Relaxed point defects in Mg3V2O8 (Cmce)

Each is one defect in a periodic cell, named by the atoms that it adds and removes. Nearby atoms may have rearranged, and its site needn't be the most stable one. Unless it was free, the lattice is the bulk crystal's, which may come from another functional.

Ag in place of one Mg atom (AgMg17O48V12, charge +3), relaxed in r2SCAN:
78
Lattice="6.0315 0 -8.2917 -3.0157 -5.7188 -8.2917 -3.0157 5.7188 -8.2917" pbc="T T T"
O 0.018 0.069 -22.87
V -0.002 -1.422 -21.693
O 1.469 1.36 -20.79
O 1.382 -1.346 -20.729
V 0 1.367 -19.734
Mg -1.508 -1.584 -18.66
O -3.02 -0.016 -18.691
Mg 1.541 -1.596 -18.633
O 0.002 -0.014 -18.63
O 0.011 -2.87 -18.47
V -3.017 1.364 -17.586
O 1.398 -4.367 -16.595
O -1.626 -1.366 -16.59
Mg 0.026 -0.027 -16.576
O -1.659 1.309 -16.597
O 1.62 1.32 -16.574
O 1.395 4.363 -16.569
O 1.656 -1.382 -16.537
V -3.011 -1.421 -15.627
V 3.039 -1.373 -15.569
O -0.014 2.88 -14.698
Mg 1.452 -4.179 -14.554
O 3.049 -2.899 -14.598
O -0.018 0.029 -14.554
O 3.019 0.013 -14.479
Ag -4.523 1.468 -14.516
Mg -1.45 1.539 -14.474
Mg 1.491 1.552 -14.516
O -3.033 0.069 -14.447
O -3.046 2.82 -14.442
O 0.016 -2.837 -14.33
O 3.019 2.865 -14.313
V 0.01 -1.376 -13.431
O -1.62 -4.399 -12.454
O -1.393 -1.356 -12.457
O -1.661 4.337 -12.492
Mg -0.026 5.693 -12.453
O 1.657 -4.405 -12.43
O 1.4 -1.348 -12.448
Mg -2.952 -0.012 -12.385
Mg 2.991 0.046 -12.416
O -1.401 1.353 -12.433
O 1.376 1.354 -12.445
O 1.628 4.354 -12.439
V -0.005 1.377 -11.447
O -2.981 -2.9 -10.552
O 3.003 -2.896 -10.579
O -0.013 2.849 -10.56
Mg -1.495 -1.554 -10.385
Mg 4.51 -1.551 -10.354
Mg 1.508 -1.526 -10.368
O -3.037 -0.058 -10.383
O 3.023 -0.043 -10.394
Mg -1.541 4.124 -10.394
O -0.008 -0.043 -10.342
O 0.012 -2.897 -10.157
O -3.051 2.82 -10.183
V -3.026 1.364 -9.274
V 3.019 1.378 -9.291
Mg 5.967 -0.013 -8.352
O -1.631 -1.343 -8.274
O 1.616 -1.347 -8.287
Mg 0.023 0.049 -8.323
O -1.631 1.339 -8.291
O 1.638 1.355 -8.292
O -1.379 4.377 -8.297
O -1.471 -4.356 -8.24
V 3.007 -1.377 -7.304
O -0.001 2.865 -6.423
O -0.004 0.014 -6.26
O 3.034 0.029 -6.182
Mg -1.507 1.535 -6.222
Mg 1.526 1.553 -6.222
V -0.026 -1.373 -5.172
O -1.389 -1.35 -4.18
O -1.385 1.334 -4.153
V 0.01 1.363 -3.17
O 0.019 -0.058 -2.062

Ag in place of one Mg atom (AgMg47O128V32, charge +1, atomic moments summing to 1.9 μB), relaxed in r2SCAN:
208
Lattice="0 11.4376 8.2917 0 11.4376 -8.2917 -12.063 0 8.2917" pbc="T T T"
O -3.017 11.463 -6.18
O 0.001 11.495 -6.171
O 0 8.593 -6.026
V 0 10.028 -5.091
Mg 0 5.719 -4.146
O -1.395 10.069 -4.124
Mg -3.022 11.434 -4.128
O -1.39 12.767 -4.133
O -3.016 8.559 -2.26
O 0 14.278 -2.263
O 0 5.683 -2.11
Mg -4.522 9.883 -2.071
O -3.017 11.398 -2.103
Mg -4.523 15.607 -2.072
Mg -1.509 15.606 -2.074
O 0 17.123 -2.108
O -3.018 5.684 -2.035
Mg -1.513 9.88 -2.046
O -6.034 11.404 -2.034
O 0.001 11.397 -2.034
O -3.014 17.123 -2.038
O -6.029 8.563 -1.879
O 0 8.563 -1.878
O -3.016 14.282 -1.887
O -0.001 19.998 -1.887
V -6.034 7.094 -0.99
V -0.001 7.092 -0.991
V -9.019 12.814 -1.01
V -3.016 12.815 -0.996
V -0.001 18.528 -0.991
Ag 0 0 0
O -1.387 4.368 0
Mg -3.018 5.72 0.002
O -7.422 7.068 0.001
O -4.647 7.06 0
O -1.387 7.058 0.001
O -10.408 10.063 -0.03
O -7.646 10.097 0.013
O -4.399 10.09 0.002
O -1.623 10.092 0.014
Mg -6.006 11.438 0
Mg 0 11.438 0
O -10.409 12.814 0.029
O -7.648 12.779 -0.013
O -4.401 12.786 -0.001
O -1.624 12.782 -0.013
O -7.421 15.808 -0.001
O -4.645 15.815 0
O -1.386 15.817 -0.001
Mg -3.019 17.155 -0.001
O -1.389 18.507 0
V -9.019 10.062 1.009
V -3.015 10.061 0.997
V -6.033 15.781 0.99
V 0.001 15.783 0.991
O 0.001 2.877 1.887
O -9.039 8.597 1.887
O -3.016 8.594 1.888
O -6.028 14.312 1.88
O 0 14.312 1.878
O -3.024 20.034 1.888
O -3.015 5.752 2.038
O -6.035 11.471 2.035
O 0 11.478 2.033
Mg -1.514 12.995 2.047
O -3.018 17.191 2.036
Mg -4.536 1.556 2.079
Mg -1.511 1.588 2.112
O -6.027 5.749 2.11
O 0.001 5.752 2.108
Mg -10.55 7.254 2.075
Mg -7.531 7.256 2.075
Mg -4.523 7.268 2.072
Mg -1.51 7.269 2.074
O -9.046 11.464 2.111
O -3.017 11.477 2.105
Mg -10.55 13.024 2.111
Mg -7.526 12.995 2.08
Mg -4.522 12.992 2.072
O -6.036 17.187 2.11
O 0 17.192 2.11
Mg -4.533 18.694 2.075
Mg -1.513 18.691 2.075
O -3.027 2.872 2.261
O -6.034 8.594 2.265
O 0 8.597 2.263
O -9.036 14.31 2.261
O -3.017 14.317 2.261
O -6.03 20.031 2.265
V -0.001 10.069 3.141
V -9.047 4.344 3.153
V -3.019 4.345 3.153
V -6.03 10.062 3.154
V -9.045 15.783 3.153
V -3.017 15.782 3.154
V -6.033 21.5 3.154
O -7.419 1.344 4.149
O -4.64 1.342 4.148
O -10.436 4.372 4.145
O -7.66 4.375 4.144
O -4.403 4.376 4.146
O -1.629 4.372 4.141
Mg -6.03 5.719 4.146
Mg 0 5.719 4.146
O -10.435 7.065 4.146
O -7.659 7.062 4.147
O -4.402 7.061 4.147
O -7.419 10.093 4.142
O -4.641 10.095 4.144
O -1.391 10.108 4.133
Mg -3.023 11.441 4.13
O -7.422 12.78 4.148
O -4.644 12.782 4.15
O -1.394 12.807 4.125
O -10.434 15.809 4.141
O -7.661 15.814 4.145
O -4.404 15.813 4.145
O -1.628 15.811 4.146
Mg -6.033 17.156 4.146
O -7.66 18.5 4.146
O -4.403 18.5 4.148
O -1.627 18.503 4.147
O -7.422 21.533 4.144
O -4.644 21.531 4.143
O -1.628 7.066 4.151
O -10.669 10.068 4.167
Mg -9.04 11.435 4.162
O -10.672 12.767 4.158
O -10.434 18.503 4.151
V -6.029 1.376 5.138
V -9.046 7.093 5.138
V -3.018 7.093 5.139
V -6.033 12.814 5.138
V 0 12.847 5.091
V -9.044 18.531 5.139
V -3.016 18.531 5.139
V -12.062 12.806 5.15
O -6.033 2.844 6.027
O -9.046 8.558 6.03
O -3.027 8.565 6.031
O -6.029 14.282 6.027
O 0.001 14.282 6.026
O -9.036 20.003 6.031
Mg -10.55 4.184 6.216
Mg -7.53 4.181 6.217
O -6.027 5.688 6.182
Mg -10.549 9.88 6.244
Mg -7.54 9.883 6.22
Mg -4.537 9.88 6.212
Mg -1.513 9.851 6.181
O -9.046 11.398 6.187
O -3.017 11.411 6.18
O -0.001 11.381 6.171
Mg -10.553 15.606 6.217
Mg -7.54 15.607 6.219
Mg -4.532 15.619 6.217
Mg -1.512 15.621 6.217
O -6.036 17.126 6.182
Mg -10.552 21.287 6.18
Mg -7.527 21.319 6.213
O -9.045 5.684 6.256
O -6.028 11.404 6.257
O -9.048 17.124 6.254
O -9.038 2.841 6.404
O -6.035 8.563 6.412
O -9.047 14.282 6.404
O -3.024 14.278 6.405
V -6.03 7.094 7.301
V -9.048 12.814 7.295
V -3.044 12.813 7.283
O -10.674 4.368 8.291
Mg -9.044 5.72 8.293
O -10.677 7.058 8.292
O -7.418 7.06 8.291
O -4.642 7.067 8.293
O -10.439 10.093 8.305
O -7.662 10.089 8.293
O -4.415 10.096 8.304
O -1.654 10.061 8.263
Mg -6.057 11.437 8.292
O -10.44 12.783 8.278
O -7.663 12.785 8.289
O -4.417 12.778 8.278
O -1.655 12.812 8.322
O -10.676 15.817 8.291
O -7.416 15.815 8.292
O -4.64 15.807 8.291
Mg -9.044 17.155 8.29
O -10.676 18.507 8.291
V -12.062 4.347 9.283
V -9.046 10.06 9.288
V -3.043 10.061 9.302
V -6.029 15.781 9.282
O -9.047 8.593 10.179
O -6.034 14.312 10.171
O -9.049 5.752 10.329
O -6.029 11.471 10.326
Mg -10.549 12.995 10.338
O -9.045 17.191 10.326
Mg -10.554 7.269 10.366
Mg -7.54 7.268 10.364
O -9.046 11.477 10.395
Mg -7.54 12.992 10.363
O -9.046 14.316 10.552
O -10.673 10.108 12.425
Mg -9.041 11.441 12.42
O -10.668 12.806 12.415
O -9.046 11.412 14.471

Ag in place of one Mg atom (AgMg47O128V32, atomic moments summing to 0.9 μB), relaxed in r2SCAN:
208
Lattice="0 11.4376 8.2917 0 11.4376 -8.2917 -12.063 0 8.2917" pbc="T T T"
O -0.005 11.485 -6.19
V -0.001 10.034 -5.108
Mg 0 5.719 -4.146
O -1.392 10.075 -4.132
Mg -3.02 11.436 -4.147
O -1.389 12.775 -4.145
V -0.001 12.811 -3.154
O -3.013 8.565 -2.264
O 0 14.282 -2.268
O -0.003 5.682 -2.11
Mg -4.519 9.886 -2.076
Mg -1.509 9.886 -2.059
O -3.012 11.405 -2.111
Mg -4.519 15.609 -2.069
Mg -1.506 15.61 -2.073
O -0.001 17.13 -2.109
O -3.02 5.694 -2.036
O -6.013 11.409 -2.042
O -0.001 11.403 -2.037
O -3.013 17.123 -2.034
O -6.021 8.558 -1.888
O -0.001 8.562 -1.88
O -3.011 14.284 -1.883
O -0.002 20.016 -1.867
V -6.027 7.094 -0.992
V -0.002 7.091 -0.993
V -8.976 12.824 -1.013
V -3.009 12.815 -0.995
V -0.002 18.537 -0.989
Ag 0 0 0
O -1.385 4.376 -0.001
Mg -3.017 5.716 0.001
O -7.414 7.059 -0.001
O -4.64 7.063 -0.001
O -1.389 7.061 -0.001
O -10.265 9.989 -0.025
O -7.554 10.075 0.019
O -4.383 10.093 -0.001
O -1.617 10.094 0.009
Mg -5.994 11.437 0.001
Mg 0 11.438 0
O -10.329 12.835 0.013
O -7.593 12.787 -0.016
O -4.39 12.785 0.003
O -1.62 12.782 -0.007
O -7.416 15.814 0
O -4.641 15.813 0.003
O -1.386 15.816 0.002
Mg -3.017 17.158 0
O -1.389 18.502 0.002
V -8.944 10.032 1.014
V -3.005 10.062 1
V -6.03 15.779 0.992
O -9.004 8.568 1.92
O -3.009 8.592 1.886
O -6.028 14.312 1.883
O 0 14.313 1.88
O -3.043 20.021 1.905
O -3.014 5.753 2.036
O -6.015 11.468 2.043
O 0 11.472 2.037
O -3.019 17.189 2.035
O -3.033 0.038 2.113
Mg -4.54 1.55 2.059
Mg -1.531 1.567 2.073
O 0 5.745 2.109
O -6.026 5.75 2.112
Mg -7.521 7.25 2.08
Mg -10.538 7.269 2.074
Mg -4.516 7.266 2.073
Mg -1.506 7.264 2.074
O -9.036 11.474 2.109
O -3.011 11.473 2.114
Mg -10.534 12.99 2.075
Mg -7.532 12.98 2.065
Mg -4.521 12.989 2.079
Mg -1.51 12.991 2.061
O -6.036 17.188 2.109
Mg -4.537 18.696 2.077
Mg -1.518 18.705 2.073
O -3.036 2.88 2.274
O -12.061 8.587 2.264
O -6.019 8.587 2.274
O 0 8.593 2.268
O -9.035 14.315 2.264
O -3.016 14.313 2.262
O -6.041 20.027 2.27
V -9.047 4.34 3.155
V -3.02 4.348 3.159
V -6.021 10.058 3.158
V 0 10.064 3.154
V -9.048 15.782 3.153
V -3.018 15.781 3.153
V -6.041 21.497 3.159
O -7.416 1.344 4.149
O -4.64 1.348 4.138
O -10.437 4.373 4.146
O -7.657 4.376 4.142
O -1.627 4.374 4.145
Mg -6.027 5.717 4.148
Mg 0 5.719 4.146
O -10.434 7.06 4.148
O -4.401 7.059 4.146
O -1.626 7.065 4.149
O -7.413 10.092 4.143
O -1.388 10.102 4.144
Mg -9.043 11.43 4.139
O -10.676 12.773 4.147
O -7.428 12.784 4.141
O -4.651 12.783 4.149
O -1.39 12.802 4.131
O -10.437 15.81 4.143
O -7.662 15.816 4.146
O -4.41 15.819 4.136
O -1.629 15.815 4.143
Mg -6.037 17.158 4.144
O -10.437 18.501 4.147
O -7.659 18.496 4.139
O -1.627 18.502 4.146
O -4.648 21.532 4.143
O -4.404 4.379 4.152
O -7.654 7.056 4.155
O -10.674 10.073 4.16
O -4.636 10.091 4.151
Mg -3.021 11.445 4.153
O -4.407 18.5 4.15
O -7.423 21.527 4.154
V -6.023 1.379 5.133
V -9.045 7.094 5.139
V -3.016 7.093 5.139
V -6.043 12.817 5.133
V 0 12.842 5.108
V -9.044 18.527 5.132
V -3.016 18.536 5.136
O -6.023 2.848 6.022
O -9.048 8.562 6.029
O -3.028 8.56 6.028
O -6.044 14.288 6.018
O -0.002 14.288 6.028
O -9.028 19.995 6.018
Mg -10.545 4.171 6.219
Mg -7.527 4.18 6.215
O -6.028 5.687 6.183
Mg -10.554 9.884 6.231
Mg -7.543 9.886 6.213
Mg -4.532 9.895 6.226
Mg -1.53 9.885 6.217
O -9.053 11.402 6.177
O -6.049 11.408 6.249
O -3.028 11.401 6.183
Mg -10.558 15.611 6.218
Mg -7.547 15.609 6.219
Mg -4.543 15.625 6.212
Mg -1.526 15.606 6.218
O -6.038 17.125 6.179
Mg -10.533 21.308 6.219
Mg -7.523 21.325 6.233
O -9.045 5.687 6.257
O -9.049 17.123 6.255
O -9.02 2.854 6.387
O -6.036 8.563 6.408
O -9.055 14.283 6.405
O -3.06 14.307 6.372
V -6.034 7.096 7.3
V -9.059 12.813 7.292
V -3.119 12.844 7.278
O -10.675 4.373 8.29
Mg -9.047 5.717 8.291
O -10.678 7.06 8.29
O -7.423 7.063 8.289
O -4.648 7.062 8.292
O -1.735 10.041 8.279
O -10.443 10.093 8.298
O -7.674 10.09 8.288
O -4.47 10.088 8.308
Mg -6.069 11.438 8.291
O -10.446 12.782 8.283
O -7.681 12.783 8.293
O -4.51 12.8 8.273
O -1.799 12.886 8.316
O -10.675 15.814 8.293
O -7.424 15.813 8.293
O -4.65 15.816 8.292
Mg -9.046 17.159 8.291
O -10.678 18.499 8.292
V -12.062 4.339 9.281
V -9.054 10.061 9.287
V -3.088 10.051 9.305
V -12.062 15.785 9.285
V -6.036 15.781 9.284
O -12.061 2.859 10.159
O -9.053 8.591 10.175
O -6.043 14.317 10.18
O -9.05 5.752 10.326
O -6.05 11.466 10.334
O -9.043 17.181 10.328
Mg -10.557 7.265 10.365
Mg -7.545 7.266 10.361
O -9.052 11.47 10.403
Mg -10.555 12.989 10.351
Mg -7.545 12.989 10.367
O -12.06 17.193 10.402
O -9.05 14.31 10.556
O -10.675 10.1 12.437
Mg -9.043 11.439 12.439
O -10.672 12.8 12.424
O -12.059 11.39 14.482
O -9.031 11.4 14.471

Ag in place of one Mg atom (AgMg47O128V32, charge +2, atomic moments summing to 0.9 μB), relaxed in r2SCAN:
208
Lattice="0 11.4376 8.2917 0 11.4376 -8.2917 -12.063 0 8.2917" pbc="T T T"
O -0.011 11.513 -6.276
O -3.02 11.461 -6.182
V 0 10.03 -5.116
O -1.384 12.749 -4.163
Mg 0 5.719 -4.146
O -1.384 10.072 -4.148
Mg -3.033 11.442 -4.123
V -0.001 12.797 -3.155
O -3.012 8.563 -2.268
O -0.001 14.268 -2.281
O -0.003 5.685 -2.109
Mg -4.519 9.883 -2.069
O -3.011 11.397 -2.106
Mg -4.527 15.604 -2.069
Mg -1.512 15.601 -2.076
O -0.001 17.113 -2.107
O -3.02 5.691 -2.035
Mg -1.514 9.879 -2.044
O -6.037 11.404 -2.032
O -0.001 11.395 -2.045
O -3.014 17.121 -2.038
O -6.02 8.56 -1.881
O 0 8.566 -1.885
O -3.016 14.278 -1.891
O -0.004 19.981 -1.894
V -6.032 7.093 -0.99
V -0.002 7.097 -0.993
V -9.053 12.797 -1.013
V -3.016 12.814 -0.995
V -0.003 18.515 -0.99
Ag 0 0 0
O -1.387 4.37 0.001
Mg -3.023 5.726 0.002
O -7.423 7.067 0.001
O -4.646 7.062 0.002
O -1.386 7.062 0.002
O -10.389 10.04 -0.035
O -7.634 10.091 0.015
O -4.394 10.092 0.004
O -1.618 10.094 0.017
Mg -6 11.439 0
Mg 0 11.438 0
O -10.504 12.78 0.017
O -7.694 12.766 -0.013
O -4.401 12.787 -0.002
O -1.622 12.783 -0.015
O -7.426 15.804 -0.002
O -4.648 15.813 0
O -1.383 15.816 -0.001
Mg -3.022 17.149 -0.001
O -1.392 18.51 0.002
V -9.001 10.053 1.015
V -3.011 10.064 1
V -6.035 15.78 0.989
O -9.033 8.593 1.894
O -3.014 8.599 1.894
O -6.029 14.309 1.875
O 0 14.31 1.885
O -3.007 20.051 1.875
O -3.015 5.757 2.041
O -6.039 11.474 2.032
O 0.001 11.48 2.045
Mg -1.515 12.998 2.046
O -3.018 17.193 2.035
Mg -4.552 1.568 2.082
Mg -1.521 1.638 2.102
O -6.025 5.749 2.112
O 0.001 5.762 2.107
Mg -10.541 7.238 2.075
Mg -7.525 7.247 2.075
Mg -4.524 7.272 2.073
Mg -1.511 7.275 2.076
O -9.054 11.465 2.103
O -3.01 11.481 2.111
Mg -7.522 12.998 2.089
Mg -4.521 12.993 2.073
Mg -10.545 13.051 2.107
O -6.036 17.186 2.108
Mg -4.53 18.694 2.071
Mg -1.512 18.672 2.076
O -9.031 14.313 2.247
O -3.044 2.88 2.257
O -12.061 8.592 2.261
O -6.035 8.595 2.264
O 0.001 8.608 2.281
O -3.015 14.316 2.267
O -6.022 20.035 2.26
V -9.044 15.785 3.148
V -9.05 4.341 3.158
V -3.025 4.353 3.155
V -6.03 10.062 3.152
V -3.016 15.783 3.156
V -6.03 21.5 3.153
O -4.644 1.345 4.147
O -4.405 4.379 4.149
O -1.631 4.371 4.138
Mg -6.034 5.718 4.148
Mg 0 5.719 4.146
O -10.437 7.066 4.143
O -7.661 7.061 4.147
O -10.68 10.07 4.144
O -7.42 10.093 4.139
O -4.64 10.094 4.142
Mg -3.032 11.44 4.132
O -10.681 12.746 4.132
O -7.424 12.781 4.15
O -1.383 12.806 4.148
O -10.434 15.807 4.137
O -7.662 15.813 4.141
O -4.402 15.814 4.145
O -1.626 15.81 4.149
Mg -6.029 17.158 4.144
O -7.658 18.497 4.142
O -4.398 18.504 4.142
O -1.623 18.508 4.141
O -7.419 21.53 4.144
O -4.639 21.533 4.14
O -7.424 1.343 4.152
O -10.44 4.368 4.151
O -7.665 4.371 4.15
O -4.401 7.062 4.15
O -1.629 7.068 4.155
O -1.382 10.129 4.16
Mg -9.031 11.436 4.16
O -4.643 12.782 4.153
O -10.432 18.505 4.154
V -6.034 1.375 5.139
V -9.047 7.092 5.136
V -3.019 7.09 5.143
V -6.034 12.813 5.14
V 0 12.846 5.116
V -9.038 18.523 5.137
V -3.013 18.534 5.134
O -6.041 2.84 6.032
O -9.048 8.56 6.025
O -3.032 8.563 6.045
O -6.028 14.28 6.027
O -0.002 14.283 6.03
O -9.019 19.995 6.034
Mg -10.551 4.203 6.216
Mg -7.533 4.182 6.221
O -6.027 5.689 6.184
Mg -1.518 9.824 6.185
Mg -10.548 9.877 6.246
Mg -7.542 9.882 6.219
Mg -4.541 9.877 6.203
O -9.053 11.395 6.181
O -3.009 11.41 6.188
Mg -10.552 15.601 6.215
Mg -7.539 15.603 6.219
Mg -4.538 15.629 6.217
Mg -1.522 15.637 6.217
O -6.038 17.127 6.18
Mg -10.542 21.238 6.19
Mg -7.511 21.308 6.21
O -9.045 5.682 6.257
O -6.024 11.402 6.26
O -9.049 17.118 6.251
O -9.056 2.824 6.417
O -6.034 8.567 6.417
O -9.049 14.276 6.398
O -3.03 14.283 6.398
V -6.028 7.095 7.303
V -9.052 12.812 7.292
V -3.062 12.822 7.277
O -10.671 4.366 8.29
Mg -9.041 5.727 8.292
O -10.68 7.06 8.293
O -7.416 7.062 8.292
O -4.637 7.071 8.294
O -10.442 10.092 8.306
O -7.662 10.089 8.294
O -4.369 10.11 8.305
O -1.559 10.095 8.275
Mg -6.063 11.437 8.292
O -10.445 12.782 8.275
O -7.669 12.783 8.288
O -4.429 12.784 8.277
O -1.674 12.835 8.326
O -10.677 15.813 8.29
O -7.417 15.813 8.29
O -4.641 15.808 8.291
Mg -9.041 17.149 8.29
O -10.676 18.505 8.291
V -12.06 4.361 9.282
V -9.047 10.062 9.287
V -3.01 10.078 9.305
V -12.061 15.778 9.284
V -6.031 15.783 9.281
O -12.059 2.895 10.186
O -9.047 8.598 10.183
O -6.044 14.315 10.173
O -9.05 5.755 10.33
O -6.026 11.471 10.323
Mg -10.549 12.996 10.336
O -9.043 17.185 10.327
Mg -10.551 7.274 10.368
Mg -7.536 7.272 10.361
O -9.052 11.478 10.398
Mg -7.544 12.993 10.361
O -12.06 17.19 10.401
O -9.051 14.312 10.56
V -12.062 10.079 11.447
Mg -9.031 11.434 12.415
O -10.679 12.804 12.44
O -10.679 10.126 12.455
O -9.043 11.415 14.474
O -12.052 11.362 14.567

Sn in place of one V atom (Mg18O48SnV11, charge +1, atomic moments summing to 1.7 μB), loosely relaxed in r2SCAN:
78
Lattice="6.0315 0 -8.2917 -3.0157 -5.7188 -8.2917 -3.0157 5.7188 -8.2917" pbc="T T T"
O 0.012 0.059 -22.884
V 0.001 -1.3 -21.769
O 1.384 -1.169 -20.733
Sn 0.011 1.371 -19.576
O -3.018 -0.035 -18.707
Mg -1.517 -1.564 -18.615
Mg 1.517 -1.572 -18.603
O -0.007 -2.896 -18.517
O 0.007 -0.223 -18.484
V -3.009 1.366 -17.592
O 1.401 -4.354 -16.624
O -1.632 -1.403 -16.552
O -1.622 1.305 -16.605
O 1.625 1.313 -16.583
O 1.402 4.414 -16.56
O 1.651 -1.389 -16.53
Mg 0.002 -0.083 -16.516
V -3.029 -1.394 -15.589
V 3.04 -1.391 -15.558
O 3.034 -2.868 -14.665
O 0.019 2.869 -14.704
Mg 1.476 -4.162 -14.614
Mg -4.477 1.551 -14.605
O -2.984 0.024 -14.496
O 0.011 0.017 -14.513
O 3.017 0.04 -14.464
Mg 1.505 1.531 -14.51
Mg -1.488 1.554 -14.53
O -0.003 -2.856 -14.322
O -3.005 2.868 -14.339
O 3.007 2.916 -14.254
V 0.021 -1.396 -13.416
O 1.48 -4.477 -12.573
O -4.474 1.253 -12.571
O -1.665 -4.365 -12.462
O -1.355 1.351 -12.455
O -1.355 -1.376 -12.414
O 1.412 -1.385 -12.428
Mg -2.879 -0.025 -12.447
Mg 3.013 -0.012 -12.43
O 1.404 1.343 -12.441
O -1.661 4.346 -12.431
O 1.632 4.57 -12.443
V 0.018 1.378 -11.45
O -3.019 -2.861 -10.577
O 0.004 2.86 -10.583
O 3.017 -2.697 -10.391
O -3.013 -0.034 -10.395
O 3.007 0.006 -10.404
Mg -1.521 4.145 -10.359
Mg -1.495 -1.568 -10.34
Mg 1.497 -1.488 -10.33
Mg 4.533 -1.49 -10.338
O -0.01 -0.021 -10.328
O 0.031 -2.891 -10.203
O -3.046 2.826 -10.184
V -3.013 1.367 -9.271
V 3 1.389 -9.29
Mg -3.01 -5.69 -8.341
O -1.399 -4.363 -8.334
O -1.617 -1.351 -8.276
O 1.602 -1.325 -8.27
Mg -0.008 0.017 -8.286
O -1.629 1.357 -8.275
O 1.609 1.365 -8.298
O -1.401 4.381 -8.295
V 3.007 -1.381 -7.311
O -0.038 2.874 -6.377
O -0.016 0.026 -6.243
O 2.982 0.024 -6.204
Mg -1.516 1.531 -6.207
Mg 1.485 1.562 -6.239
V -0.019 -1.385 -5.145
Mg 2.877 -0.021 -4.168
O -1.407 -1.378 -4.149
O -1.415 1.352 -4.146
V -0.023 1.384 -3.166
O 0.003 -0.029 -2.063

Sn in place of one V atom (Mg18O48SnV11, charge +3), loosely relaxed in r2SCAN:
78
Lattice="6.0315 0 -8.2917 -3.0157 -5.7188 -8.2917 -3.0157 5.7188 -8.2917" pbc="T T T"
O -0.05 0.154 -22.826
V -0.046 -1.231 -21.682
O 1.475 1.563 -20.784
O 1.344 -1.165 -20.692
O 0.348 1.532 -20.189
O -3.076 0.016 -18.754
Mg -1.573 -1.555 -18.675
Mg 1.505 -1.593 -18.683
O -0.052 -2.9 -18.438
O -0.026 -0.452 -18.071
Sn 0.009 1.42 -17.713
O 1.376 -4.38 -16.681
O -1.692 1.444 -16.665
O -1.926 -1.465 -16.607
O 1.847 -1.475 -16.618
O 1.669 1.451 -16.621
O 1.349 4.376 -16.648
Mg -0.04 -1.422 -16.212
V -3.232 -1.384 -15.551
V 3.154 -1.371 -15.566
O -0.022 2.844 -14.827
Mg 1.483 -4.12 -14.725
O 3.026 -2.818 -14.653
O -0.031 -0.067 -14.625
Mg -1.531 1.515 -14.561
Mg -4.53 1.604 -14.631
O -0.013 -2.764 -14.534
O -3.1 0.084 -14.502
O 3.015 0.105 -14.536
Mg 1.496 1.558 -14.533
O -3.015 2.881 -14.405
O 2.952 2.993 -14.232
V -0.016 -1.374 -13.428
O -1.615 -4.376 -12.486
O -1.393 -1.38 -12.45
O 1.389 -1.39 -12.491
Mg -2.963 -0.041 -12.474
Mg 3.002 0.009 -12.511
O -1.4 1.309 -12.506
O 1.357 1.332 -12.494
O -1.699 4.305 -12.45
O 1.596 4.655 -12.375
V -0.025 1.39 -11.5
O -3.003 -2.856 -10.616
O 3.023 -2.736 -10.571
O -0.052 2.869 -10.631
Mg 4.548 -1.435 -10.478
O 2.98 -0.032 -10.491
Mg -1.52 -1.527 -10.355
Mg 1.459 -1.452 -10.449
O -2.994 0.008 -10.419
O -0.021 -0.008 -10.368
Mg -1.551 4.178 -10.363
O -0.019 -2.879 -10.289
O -3.034 2.828 -10.261
V -0.14 -4.312 -9.395
V -2.897 1.407 -9.352
V 2.971 1.319 -9.342
O -1.485 -4.338 -8.391
O 1.648 -1.339 -8.361
O -1.509 -1.349 -8.286
Mg 0.033 0.016 -8.305
Mg 5.959 0 -8.33
O 1.621 1.347 -8.298
O -1.566 1.403 -8.332
O -1.582 4.362 -8.277
V 3.007 -1.343 -7.332
O -0.004 0.041 -6.271
O -0.092 2.906 -6.331
O 3.034 0.073 -6.203
Mg -1.56 1.594 -6.195
Mg 1.453 1.577 -6.231
V -0.034 -1.388 -5.2
O -1.44 -1.358 -4.23
Mg 2.814 -0.156 -4.227
O -1.409 1.359 -4.157
V -0.004 1.393 -3.205
O -0.009 -0.016 -2.087

Sn in place of one V atom (Mg18O48SnV11, atomic moments summing to 0.8 μB), loosely relaxed in r2SCAN:
78
Lattice="6.0315 0 -8.2917 -3.0157 -5.7188 -8.2917 -3.0157 5.7188 -8.2917" pbc="T T T"
O 0.008 0.043 -22.84
V 0.001 -1.354 -21.735
O 1.383 -1.284 -20.727
Sn 0.01 1.372 -19.688
O -3.019 -0.033 -18.69
Mg -1.502 -1.56 -18.632
Mg 1.505 -1.561 -18.625
O -0.001 -2.902 -18.485
O 0.004 -0.197 -18.509
V -3.015 1.372 -17.579
O 1.399 -4.36 -16.587
O -1.634 -1.389 -16.56
O -1.625 1.322 -16.596
O 1.63 1.325 -16.581
O 1.401 4.406 -16.557
O 1.649 -1.376 -16.542
Mg 0.001 -0.054 -16.546
V -3.025 -1.391 -15.586
V 3.037 -1.384 -15.566
O 3.033 -2.854 -14.677
O 0.011 2.868 -14.702
Mg 1.483 -4.155 -14.552
O -2.978 0.023 -14.497
O 0.007 0.034 -14.531
O 3.019 0.037 -14.461
Mg 1.51 1.543 -14.508
Mg -4.484 1.556 -14.548
Mg -1.494 1.555 -14.52
O -2.989 2.898 -14.357
O -0.02 -2.825 -14.347
O 3.014 2.884 -14.3
V 0.002 -1.379 -13.425
O 1.444 -4.403 -12.566
O -4.443 1.324 -12.564
O -1.658 -4.369 -12.444
O -1.378 -1.356 -12.424
O 1.392 -1.355 -12.437
Mg -2.953 -0.007 -12.443
Mg 3.015 -0.008 -12.427
O -1.357 1.348 -12.446
O 1.403 1.35 -12.433
O -1.636 4.365 -12.43
O 1.631 4.439 -12.438
V 0.016 1.381 -11.443
O -3.018 -2.865 -10.555
O 0.003 2.855 -10.561
O 3.017 -2.716 -10.404
O -3.009 -0.033 -10.389
O 3.012 0.006 -10.397
Mg -1.511 4.165 -10.356
Mg -1.504 -1.552 -10.349
Mg 1.5 -1.509 -10.339
Mg 4.533 -1.509 -10.338
O -0.004 -0.024 -10.323
O 0.01 -2.878 -10.18
O -3.023 2.841 -10.169
V -3.011 1.373 -9.274
V 3.008 1.382 -9.269
Mg -3.012 -5.701 -8.297
O -1.394 -4.367 -8.303
O -1.614 -1.346 -8.279
O 1.609 -1.324 -8.274
Mg -0.003 0.013 -8.282
O -1.625 1.35 -8.279
O 1.61 1.361 -8.287
O -1.4 4.38 -8.288
V 3.009 -1.38 -7.304
O -0.024 2.871 -6.383
O -0.01 0.04 -6.244
O 2.977 0.023 -6.202
Mg -1.515 1.541 -6.205
Mg 1.492 1.559 -6.223
V 0 -1.375 -5.141
Mg 2.955 -0.007 -4.157
O -1.388 -1.352 -4.149
O -1.406 1.352 -4.135
V -0.016 1.383 -3.15
O 0.002 -0.026 -2.037
